Relaxed point defects in C6B25N25 (Imm2)

Each is one defect in a periodic cell, named by the atoms that it adds and removes. Nearby atoms may have rearranged, and its site needn't be the most stable one. Unless it was free, the lattice is the bulk crystal's, which may come from another functional.

N in place of one B atom (B49C12N51, charge -1, atomic moments summing to 0.7 μB), loosely relaxed in r2SCAN+rVV10:
112
Lattice="0 0 -8.6452 -8.7427 6.498 2.1613 8.7427 6.498 -2.1613" pbc="T T T"
N 3.774 6.463 -9.356
N 6.31 6.471 -9.367
B 3.739 9.7 -9.375
B 3.738 3.159 -9.35
C 7.554 6.485 -8.7
B -0.013 6.474 -8.635
B 2.506 6.466 -8.639
B 5.033 6.454 -8.631
N 3.724 3.062 -7.933
N -1.259 3.219 -7.934
N 1.237 3.261 -7.931
N 3.737 9.694 -7.935
N -1.255 9.762 -7.926
N 1.243 9.766 -7.933
C 7.55 6.481 -7.287
B -2.506 3.194 -7.214
B -0.006 3.241 -7.213
B 2.502 3.185 -7.219
N -4.917 6.318 -7.223
N -2.555 6.313 -7.238
N -0.046 6.488 -7.191
N 2.485 6.474 -7.196
N 4.998 6.465 -7.194
B -2.504 9.658 -7.187
B 2.49 9.745 -7.214
B -0.009 9.769 -7.208
N -3.733 5.897 -6.586
B -6.155 6.507 -6.48
B -1.321 6.497 -6.468
B 1.22 6.492 -6.48
B 3.742 6.462 -6.479
B 6.257 6.462 -6.497
N -2.503 3.182 -5.774
N -0.007 3.248 -5.77
N 2.494 3.21 -5.767
N -2.492 9.557 -5.771
N -0.005 9.764 -5.769
N 2.491 9.763 -5.772
B -3.753 3.222 -5.059
B -1.254 3.22 -5.054
B 1.248 3.239 -5.052
C -8.704 6.519 -5.125
B -1.27 9.691 -5.058
B 1.237 9.773 -5.053
B 3.739 9.754 -5.056
B 3.758 3.262 -5.047
N 1.23 6.503 -5.038
N 3.764 6.48 -5.035
N 6.3 6.482 -5.042
N -6.22 6.666 -5.037
N -1.314 6.658 -5.037
B -3.756 9.156 -5.024
N -3.767 7.512 -4.808
C 7.545 6.491 -4.376
C -7.475 6.569 -4.385
B 2.496 6.488 -4.32
B 5.026 6.474 -4.311
B -0.04 6.558 -4.329
B -4.963 6.926 -4.265
B -2.555 6.922 -4.282
N -3.755 3.249 -3.616
N -1.257 3.24 -3.611
N 1.242 3.269 -3.607
N 3.74 3.307 -3.596
N -3.755 9.722 -3.592
N -1.261 9.717 -3.605
N 3.737 9.736 -3.613
N 1.239 9.756 -3.609
C -7.504 6.547 -2.97
C 7.566 6.501 -2.962
B -2.505 3.244 -2.895
B -0.006 3.253 -2.89
B 2.493 3.28 -2.881
N -0.006 6.536 -2.882
N 2.5 6.493 -2.876
N 5.007 6.478 -2.871
N -4.982 6.57 -2.864
N -2.498 6.579 -2.87
B 2.485 9.738 -2.891
B -2.524 9.765 -2.886
B -0.018 9.754 -2.889
C -8.717 6.503 -2.258
B -6.225 6.518 -2.172
B -3.738 6.529 -2.159
B -1.254 6.515 -2.162
B 1.243 6.5 -2.158
B 3.752 6.472 -2.153
B 6.269 6.48 -2.174
N -2.508 3.229 -1.452
N 2.49 9.722 -1.45
N -0.011 3.264 -1.449
N 2.488 3.259 -1.442
N -2.506 9.811 -1.435
N -0.009 9.765 -1.446
C -8.72 6.494 -0.797
B -3.756 3.214 -0.732
B -1.256 3.229 -0.73
B 1.241 3.252 -0.725
N -3.758 6.393 -0.738
N -6.262 6.484 -0.718
N -1.257 6.473 -0.718
N 1.247 6.479 -0.711
B -3.754 9.767 -0.71
B -1.26 9.79 -0.72
B 1.238 9.758 -0.729
C -7.493 6.491 -0.052
B -4.989 6.409 -0.006
B -2.517 6.404 -0.021
N -3.756 3.179 0.708
N -3.755 9.669 0.724
C -7.467 6.512 1.362
C -8.694 6.518 2.066

N in place of one C atom (B50C11N51, charge -1), loosely relaxed in r2SCAN+rVV10:
112
Lattice="0 0 -8.6452 -8.7427 6.498 2.1613 8.7427 6.498 -2.1613" pbc="T T T"
B 3.741 3.224 -9.378
B 3.74 9.755 -9.379
N 3.763 6.497 -9.348
N 6.276 6.5 -9.35
C 7.512 6.499 -8.653
B -0.003 6.491 -8.633
B 2.509 6.492 -8.633
B 5.025 6.498 -8.624
N -1.255 3.179 -7.934
N 1.243 3.183 -7.935
N 3.741 3.223 -7.936
N -1.254 9.804 -7.933
N 1.243 9.798 -7.934
N 3.74 9.755 -7.936
C 7.547 6.505 -7.266
B -2.503 3.197 -7.215
B -0.006 3.163 -7.214
B 2.49 3.199 -7.216
N -4.991 6.475 -7.193
N -2.497 6.484 -7.189
N 0.004 6.492 -7.19
N 2.504 6.492 -7.19
N 5.002 6.501 -7.18
B -2.502 9.785 -7.215
B -0.005 9.822 -7.212
B 2.49 9.783 -7.216
B -6.248 6.478 -6.482
B -3.751 6.479 -6.476
B -1.248 6.489 -6.473
B 1.255 6.491 -6.471
B 3.756 6.495 -6.466
B 6.261 6.503 -6.467
N -2.504 3.205 -5.774
N -0.005 3.184 -5.772
N 2.492 3.2 -5.774
N -2.504 9.78 -5.773
N -0.004 9.806 -5.771
N 2.493 9.782 -5.774
B -3.752 3.229 -5.056
B -1.254 3.174 -5.053
B 1.241 3.178 -5.052
B 3.74 3.226 -5.055
C -8.725 6.492 -5.085
B -3.752 9.752 -5.056
B -1.253 9.813 -5.053
B 1.243 9.809 -5.051
B 3.741 9.755 -5.055
N -6.288 6.481 -5.019
N -3.769 6.48 -5.031
N -1.256 6.49 -5.03
N 1.252 6.492 -5.029
N 3.765 6.497 -5.024
N 6.284 6.502 -5.018
C 0.002 0.001 -4.361
C -7.533 6.487 -4.358
B -5.025 6.476 -4.308
B -2.512 6.485 -4.312
B -0.002 6.491 -4.31
B 2.508 6.493 -4.308
B 5.023 6.498 -4.295
C 7.528 6.499 -4.334
N -3.753 3.23 -3.614
N -1.256 3.188 -3.612
N 1.244 3.181 -3.612
N 3.741 3.224 -3.613
N -3.754 9.75 -3.614
N -1.256 9.8 -3.611
N 1.244 9.806 -3.611
N 3.741 9.755 -3.613
B -2.502 3.201 -2.893
B -0.006 3.163 -2.89
B 2.491 3.197 -2.892
N -7.49 6.485 -2.933
N -5.005 6.471 -2.87
N -2.507 6.482 -2.87
N -0.006 6.492 -2.868
N 2.494 6.494 -2.866
N 4.99 6.499 -2.856
C 7.544 6.498 -2.933
B -2.503 9.781 -2.892
B -0.007 9.821 -2.889
B 2.491 9.787 -2.891
B -6.275 6.478 -2.182
B -3.761 6.474 -2.151
B 6.249 6.497 -2.152
B -1.257 6.487 -2.149
B 1.245 6.492 -2.147
B 3.744 6.496 -2.143
N -2.504 3.202 -1.452
N -0.006 3.179 -1.45
N 2.493 3.198 -1.452
N -2.504 9.777 -1.451
N 2.491 9.782 -1.451
N -0.006 9.801 -1.45
C -8.731 6.498 -0.79
B -3.752 3.227 -0.732
B -1.253 3.169 -0.731
B 1.242 3.167 -0.731
N -6.276 6.477 -0.724
N -3.761 6.473 -0.711
N -1.257 6.488 -0.707
N 1.251 6.492 -0.705
B -3.751 9.752 -0.732
B -1.253 9.811 -0.729
B 1.241 9.811 -0.73
C -7.522 6.486 -0.025
B -5.026 6.473 0.007
B -2.512 6.481 0.013
N -3.753 3.228 0.709
N -3.752 9.751 0.709
C -7.518 6.484 1.374
C -8.727 6.491 2.12

N in place of one C atom (B100C23N101, charge +1), relaxed in r2SCAN+rVV10:
224
Lattice="8.7427 -6.498 6.4839 -8.7427 -6.498 6.4839 0 -12.996 -4.3226" pbc="T T T"
C 0.002 -12.996 -2.953
B 0 -9.748 -2.883
C -1.223 -12.996 -2.219
C 1.215 -12.995 -2.21
N 0.001 -9.748 -1.441
C -1.197 -12.996 -0.803
N 1.215 -12.995 -0.808
B 1.248 -16.251 -0.721
B 3.748 -16.25 -0.722
B -3.747 -16.249 -0.722
B -1.249 -16.246 -0.721
B -1.248 -9.749 -0.72
B 1.248 -9.744 -0.721
N -1.259 -6.494 -0.712
N 1.251 -6.496 -0.71
C 0.007 -12.996 -0.104
B -2.496 -12.995 -0.005
B 2.477 -12.994 -0.022
B -0.004 -6.494 0.009
N -3.746 -16.246 0.719
N -1.249 -16.244 0.72
N 1.25 -16.237 0.72
N 3.747 -16.246 0.719
N -3.747 -9.75 0.719
N -1.249 -9.752 0.72
N 1.25 -9.759 0.719
N 3.747 -9.75 0.719
N -1.248 -3.248 0.72
N 1.249 -3.25 0.72
C 0.007 -12.996 1.346
B 4.998 -16.251 1.439
B -4.996 -16.248 1.439
B -2.497 -16.247 1.44
B 0 -16.244 1.443
B 2.498 -16.246 1.441
N -2.456 -12.995 1.439
N 2.437 -12.994 1.419
N 4.965 -12.991 1.444
B 0 -9.752 1.442
B -2.498 -9.749 1.44
B 2.499 -9.749 1.44
N -2.505 -6.493 1.449
B -2.497 -3.252 1.439
B 0 -3.252 1.439
B 2.498 -3.254 1.438
N -4.978 -12.993 1.451
N -0.004 -6.494 1.451
N 2.497 -6.494 1.451
C -1.222 -12.996 2.094
C 1.213 -12.996 2.102
B -3.75 -19.49 2.17
B -1.253 -19.489 2.173
B 1.247 -19.489 2.174
B 3.745 -19.491 2.173
B -6.24 -12.992 2.172
B -3.731 -12.994 2.178
B 3.719 -12.993 2.165
B 6.23 -12.991 2.169
B -3.75 -6.494 2.17
B -1.254 -6.494 2.17
B 1.246 -6.494 2.172
B 3.744 -6.495 2.17
N 0.001 -16.25 2.882
N 4.997 -16.251 2.881
N 7.494 -16.25 2.882
N -7.493 -16.249 2.882
N -4.996 -16.249 2.881
N -2.498 -16.244 2.881
N 2.499 -16.244 2.881
N -2.498 -9.753 2.88
N 2.499 -9.753 2.88
N -4.996 -9.747 2.88
N 0 -9.746 2.881
N 4.997 -9.745 2.88
N 0.001 -3.251 2.882
N -2.497 -3.248 2.881
N 2.498 -3.243 2.881
C -1.215 -12.997 3.507
C 1.212 -12.997 3.509
N -6.307 -19.491 3.627
N -3.779 -19.488 3.614
N -1.261 -19.488 3.615
N 1.252 -19.489 3.616
N 3.77 -19.49 3.616
N 6.297 -19.492 3.611
B -6.245 -16.245 3.6
B -3.746 -16.244 3.601
B -1.247 -16.24 3.602
B 1.248 -16.241 3.603
B 3.747 -16.246 3.601
B 6.246 -16.247 3.601
N -6.247 -12.994 3.612
N -3.753 -12.994 3.611
N 3.741 -12.993 3.6
N 6.237 -12.992 3.608
B -3.747 -9.75 3.6
B -1.248 -9.755 3.601
B 1.248 -9.755 3.601
B -6.246 -9.746 3.6
B 3.748 -9.748 3.6
B 6.247 -9.744 3.6
N -3.774 -6.493 3.613
N -1.259 -6.492 3.613
N 1.252 -6.492 3.614
N 3.768 -6.494 3.613
C -0.004 -12.997 4.218
B -5.019 -19.49 4.338
B -2.513 -19.488 4.333
B -0.004 -19.489 4.335
B 2.505 -19.49 4.335
B 5.015 -19.491 4.343
B -7.498 -12.993 4.332
B -5.002 -12.993 4.333
B -2.501 -12.995 4.308
B 2.496 -12.995 4.307
B 4.992 -12.992 4.326
B 7.489 -12.992 4.331
B -5.024 -6.495 4.339
B -2.513 -6.493 4.331
B -0.004 -6.493 4.333
B 2.507 -6.494 4.333
B 5.019 -6.496 4.337
N -6.245 -16.255 5.042
N 6.245 -16.251 5.042
N -3.747 -16.243 5.042
N -1.249 -16.239 5.043
N 1.249 -16.239 5.043
N 3.747 -16.244 5.042
N -3.747 -9.753 5.041
N -1.249 -9.755 5.042
N 1.25 -9.756 5.042
N 3.748 -9.752 5.041
N -6.245 -9.747 5.042
N 6.245 -9.745 5.041
C -0.002 -12.997 5.674
C -7.529 -6.498 5.679
C 7.532 -6.499 5.684
B -2.495 -22.752 5.762
B 0.001 -22.753 5.763
B 2.497 -22.75 5.762
N -5.024 -19.489 5.771
N -2.515 -19.488 5.773
N -0.007 -19.489 5.776
N 2.499 -19.489 5.776
N 4.999 -19.491 5.776
B -4.994 -16.244 5.762
B -2.496 -16.24 5.763
B 0.001 -16.237 5.765
B 2.497 -16.241 5.763
B 4.996 -16.245 5.762
N -4.978 -12.994 5.773
N -2.458 -12.995 5.759
N 2.453 -12.995 5.758
N 4.97 -12.992 5.767
B -4.996 -9.751 5.76
B -2.497 -9.755 5.761
B 0 -9.757 5.764
B 2.497 -9.754 5.762
B -7.495 -9.747 5.761
B 4.997 -9.749 5.761
B 7.495 -9.745 5.761
N -5.004 -6.494 5.782
N -2.506 -6.492 5.775
N -0.003 -6.492 5.776
N 2.5 -6.493 5.776
N 4.996 -6.496 5.777
C -1.221 -12.997 6.422
C 1.216 -12.996 6.422
B -3.758 -19.489 6.493
B -1.257 -19.489 6.494
B 1.245 -19.489 6.496
B 3.743 -19.49 6.496
B -6.239 -12.993 6.493
B -3.727 -12.994 6.497
B 3.721 -12.993 6.495
B 6.23 -12.992 6.491
B -6.254 -6.496 6.474
B 6.247 -6.497 6.471
N -2.498 -22.751 7.204
N 0.001 -22.742 7.205
N 2.499 -22.749 7.204
N -2.498 -16.24 7.203
N 0 -16.247 7.204
N 2.498 -16.241 7.203
N -2.498 -9.756 7.203
N 2.499 -9.755 7.203
N -4.996 -9.748 7.203
N 0.001 -9.749 7.204
N 4.997 -9.746 7.203
C -1.216 -12.997 7.836
C 1.212 -12.996 7.835
B -1.247 -22.751 7.923
B 1.248 -22.749 7.923
N -1.262 -19.489 7.934
N 1.25 -19.49 7.936
B -3.745 -16.242 7.923
B -1.247 -16.236 7.924
B 1.248 -16.237 7.924
B 3.746 -16.244 7.923
N -3.75 -12.993 7.934
N 3.746 -12.992 7.932
B -3.745 -9.754 7.922
B -1.247 -9.76 7.924
B 1.248 -9.759 7.924
B 3.747 -9.752 7.923
C -0.002 -12.997 8.542
B -2.499 -12.995 8.634
B 2.496 -12.995 8.632
B -0.005 -19.49 8.655
N -1.249 -16.24 9.365
N 1.249 -16.241 9.365
N -3.747 -9.753 9.364
N -1.249 -9.757 9.366
N 1.25 -9.756 9.366
N 3.748 -9.753 9.365
C -0.002 -12.997 10.002
N -0.005 -19.491 10.096
B 0 -16.241 10.086
N -2.454 -12.995 10.089
N 2.453 -12.994 10.087
C 1.216 -12.996 10.745
C -1.218 -12.997 10.751
N 0 -16.252 11.526
C 0.006 -12.997 12.871

C in place of one B atom (B99C25N100, charge +1), relaxed in r2SCAN+rVV10:
224
Lattice="8.7427 -6.498 6.4839 -8.7427 -6.498 6.4839 0 -12.996 -4.3226" pbc="T T T"
C -0.013 -12.997 -2.974
B -0.001 -9.752 -2.883
C 1.202 -12.996 -2.251
C -1.235 -12.997 -2.223
N 0 -9.747 -1.443
C -1.219 -12.998 -0.816
C 1.218 -12.998 -0.839
B 3.747 -16.254 -0.723
B -3.746 -16.246 -0.724
B -1.248 -16.244 -0.722
B 1.248 -16.247 -0.722
B -1.248 -9.758 -0.723
B 1.248 -9.755 -0.723
N -1.265 -6.492 -0.714
N 1.248 -6.492 -0.712
C 0.002 -12.998 -0.121
B -2.507 -12.996 -0.015
B 2.492 -12.996 -0.03
B -0.009 -6.493 0.006
N -3.747 -16.248 0.718
N -1.249 -16.243 0.719
N 1.249 -16.245 0.718
N 3.747 -16.25 0.717
N -3.747 -9.758 0.717
N -1.249 -9.76 0.718
N 1.249 -9.757 0.717
N 3.747 -9.752 0.716
N -1.249 -3.251 0.719
N 1.249 -3.25 0.719
C -0.002 -12.998 1.338
B 4.996 -16.252 1.438
B -4.996 -16.246 1.437
B -2.496 -16.242 1.438
B 0.001 -16.241 1.44
B 2.497 -16.247 1.439
N -4.981 -12.995 1.447
N -2.461 -12.997 1.433
N 2.451 -12.996 1.419
N 4.965 -12.992 1.43
B -2.497 -9.759 1.437
B 0 -9.76 1.439
B 2.497 -9.755 1.438
N -0.011 -6.492 1.45
N 2.496 -6.492 1.45
B -2.497 -3.252 1.439
B -0.001 -3.254 1.44
B 2.497 -3.258 1.438
N -2.515 -6.492 1.452
C -1.221 -12.998 2.09
C 1.214 -12.998 2.086
B -3.773 -19.489 2.176
B -1.27 -19.488 2.166
B 1.236 -19.49 2.167
B 3.738 -19.491 2.169
B -6.242 -12.994 2.168
B -3.729 -12.995 2.172
B 3.717 -12.994 2.161
B 6.226 -12.992 2.158
B -3.758 -6.493 2.171
B -1.261 -6.492 2.169
B 1.242 -6.493 2.168
B 3.743 -6.494 2.169
N -7.493 -16.254 2.88
N -4.996 -16.255 2.878
N 0 -16.25 2.88
N 4.996 -16.253 2.879
N 7.494 -16.253 2.88
N -2.498 -16.243 2.879
N 2.498 -16.246 2.879
N -4.996 -9.752 2.879
N -2.498 -9.759 2.879
N 0 -9.752 2.879
N 2.498 -9.757 2.878
N 4.996 -9.749 2.878
N 0 -3.259 2.88
N 2.498 -3.253 2.878
N -2.498 -3.25 2.88
N -6.302 -19.491 3.521
C -1.216 -12.998 3.504
C 1.211 -12.998 3.5
N -3.78 -19.488 3.6
N -1.268 -19.488 3.605
N 1.244 -19.49 3.608
N 3.758 -19.491 3.609
N 6.279 -19.493 3.599
B 6.245 -16.252 3.6
B -6.246 -16.245 3.6
B -3.745 -16.243 3.599
B -1.247 -16.237 3.6
B 1.248 -16.241 3.6
B 3.746 -16.249 3.599
N -6.248 -12.994 3.609
N -3.753 -12.995 3.609
N 3.744 -12.994 3.598
N 6.235 -12.992 3.6
B -6.246 -9.754 3.597
B -3.746 -9.758 3.597
B -1.247 -9.764 3.599
B 1.248 -9.761 3.599
B 3.746 -9.753 3.599
B 6.246 -9.75 3.599
N -3.793 -6.492 3.624
N -1.272 -6.492 3.613
N 1.245 -6.493 3.611
N 3.765 -6.494 3.611
C -0.002 -12.998 4.21
B -5.018 -19.49 4.309
B -2.51 -19.488 4.327
B -0.008 -19.489 4.327
B 2.498 -19.491 4.329
B 5.006 -19.492 4.335
B -7.5 -12.993 4.329
B -5.002 -12.993 4.329
B -2.499 -12.996 4.306
B 2.493 -12.996 4.299
B 4.991 -12.993 4.321
B 7.485 -12.992 4.326
B -5.044 -6.493 4.329
B -2.524 -6.493 4.33
B -0.012 -6.493 4.33
B 2.501 -6.494 4.331
B 5.015 -6.496 4.338
N -6.244 -16.251 5.039
N 6.244 -16.256 5.04
N -3.747 -16.244 5.039
N -1.249 -16.241 5.041
N 1.249 -16.243 5.041
N 3.746 -16.249 5.04
N -3.747 -9.754 5.04
N -1.249 -9.76 5.041
N 1.249 -9.759 5.041
N 3.747 -9.754 5.04
N -6.245 -9.745 5.04
N 6.245 -9.749 5.041
N -5.008 -19.491 5.738
C -0.001 -12.997 5.67
C -7.493 -6.497 5.707
C 7.541 -6.498 5.681
B -2.496 -22.754 5.761
B 0 -22.752 5.762
B 2.497 -22.748 5.76
N -2.51 -19.488 5.762
N -0.009 -19.49 5.767
N 2.492 -19.492 5.77
N 4.986 -19.493 5.769
B 4.995 -16.253 5.76
B -4.996 -16.246 5.76
B -2.496 -16.241 5.761
B 0 -16.241 5.762
B 2.496 -16.247 5.76
N -4.978 -12.991 5.772
N -2.455 -12.995 5.761
N 2.451 -12.995 5.754
N 4.968 -12.991 5.764
B -7.496 -9.753 5.761
B -4.996 -9.756 5.759
B -2.496 -9.76 5.76
B 0.001 -9.762 5.762
B 2.497 -9.757 5.761
B 4.996 -9.751 5.76
B 7.494 -9.75 5.761
N -5.074 -6.493 5.798
N -2.539 -6.492 5.772
N -0.02 -6.493 5.771
N 2.491 -6.494 5.772
N 4.993 -6.496 5.773
C -1.217 -12.996 6.423
C 1.215 -12.996 6.416
B -3.756 -19.49 6.474
B -1.256 -19.489 6.488
B 1.241 -19.491 6.49
B 3.736 -19.492 6.491
B -6.24 -12.991 6.49
B -3.724 -12.993 6.495
B 3.719 -12.993 6.488
B 6.225 -12.991 6.489
C -6.282 -6.495 6.457
B 6.244 -6.498 6.472
N -2.498 -22.754 7.202
N 2.498 -22.756 7.202
N 0.001 -22.745 7.203
N 0 -16.252 7.202
N -2.498 -16.243 7.201
N 2.498 -16.248 7.201
N -2.498 -9.759 7.202
N 0 -9.752 7.203
N 2.498 -9.757 7.202
N -4.996 -9.746 7.201
N 4.996 -9.749 7.202
C -1.21 -12.996 7.84
C 1.213 -12.996 7.832
B -1.248 -22.752 7.923
B 1.247 -22.747 7.922
N -1.262 -19.491 7.927
N 1.247 -19.493 7.931
B 3.746 -16.253 7.92
B -3.746 -16.246 7.921
B -1.248 -16.242 7.922
B 1.247 -16.245 7.921
N -3.747 -12.992 7.935
N 3.742 -12.991 7.93
B -3.745 -9.758 7.922
B -1.247 -9.763 7.922
B 1.248 -9.76 7.922
B 3.746 -9.752 7.921
C 0.005 -12.996 8.546
B -2.495 -12.995 8.632
B 2.494 -12.993 8.62
B -0.007 -19.491 8.65
N -1.249 -16.246 9.364
N 1.249 -16.248 9.364
N -3.747 -9.758 9.363
N -1.249 -9.759 9.364
N 1.249 -9.756 9.365
N 3.747 -9.754 9.364
C 0.012 -12.996 10.012
N -0.007 -19.491 10.092
B -0.001 -16.248 10.084
N -2.447 -12.995 10.092
N 2.449 -12.993 10.084
C -1.215 -12.996 10.75
C 1.233 -12.995 10.751
N 0 -16.255 11.526
C 0.004 -12.997 12.88
